Relaxed crystal structures

Cr2O5 (Pnma), relaxed in r2SCAN+U:
{"group": "Pnma", "cell": {"a": 7.009, "b": 6.556, "c": 7.659}, "sites": [["Cr", "4c", 0.125, 0.25, 0.2492], ["Cr", "4c", 0.8742, 0.25, 0.8716], ["O", "4c", 0.6888, 0.25, 0.0005], ["O", "4c", 0.0615, 0.25, 1.0005], ["O", "8d", 0.8744, 0.047, 0.7459], ["O", "4c", 0.375, 0.25, 0.2065]]}

Cr19O48 (P-1), relaxed in r2SCAN+U:
{"group": "P-1", "cell": {"a": 8.538, "b": 8.553, "c": 16.446, "alpha": 90, "beta": 89.48, "gamma": 60.29}, "sites": [["Cr", "1a", 0, 0, 0], ["Cr", "2i", 0.0056, 0.0029, 0.2875], ["Cr", "2i", 0.0152, 0.2819, 0.1501], ["Cr", "2i", 0.0551, 0.6122, 0.3807], ["Cr", "2i", 0.2782, 0.7199, 0.1496], ["Cr", "2i", 0.2891, 0.9776, 0.8527], ["Cr", "2i", 0.3314, 0.3367, 0.2384], ["Cr", "2i", 0.3362, 0.3345, 0.5349], ["Cr", "2i", 0.3411, 0.0482, 0.3798], ["Cr", "2i", 0.3789, 0.6703, 0.6155], ["O", "2i", 0.0353, 0.1559, 0.07], ["O", "2i", 0.0684, 0.7756, 0.7716], ["O", "2i", 0.083, 0.7789, 0.3498], ["O", "2i", 0.1126, 0.5154, 0.8687], ["O", "2i", 0.1205, 0.4529, 0.3108], ["O", "2i", 0.1256, 0.0675, 0.7846], ["O", "2i", 0.1419, 0.0741, 0.3602], ["O", "2i", 0.1463, 0.8016, 0.0698], ["O", "2i", 0.1577, 0.3156, 0.6005], ["O", "2i", 0.1702, 0.5245, 0.4639], ["O", "2i", 0.204, 0.9557, 0.9433], ["O", "2i", 0.2111, 0.8673, 0.6425], ["O", "2i", 0.2215, 0.8791, 0.2202], ["O", "2i", 0.2249, 0.2507, 0.1724], ["O", "2i", 0.25, 0.5514, 0.1897], ["O", "2i", 0.3116, 0.5221, 0.6088], ["O", "2i", 0.3315, 0.1557, 0.4634], ["O", "2i", 0.3702, 0.104, 0.8641], ["O", "2i", 0.4155, 0.1242, 0.3047], ["O", "2i", 0.4482, 0.7743, 0.8226], ["O", "2i", 0.4572, 0.4038, 0.3177], ["O", "2i", 0.4595, 0.6851, 0.5269], ["O", "2i", 0.4788, 0.6476, 0.1246], ["O", "2i", 0.4872, 0.8352, 0.3906]]}
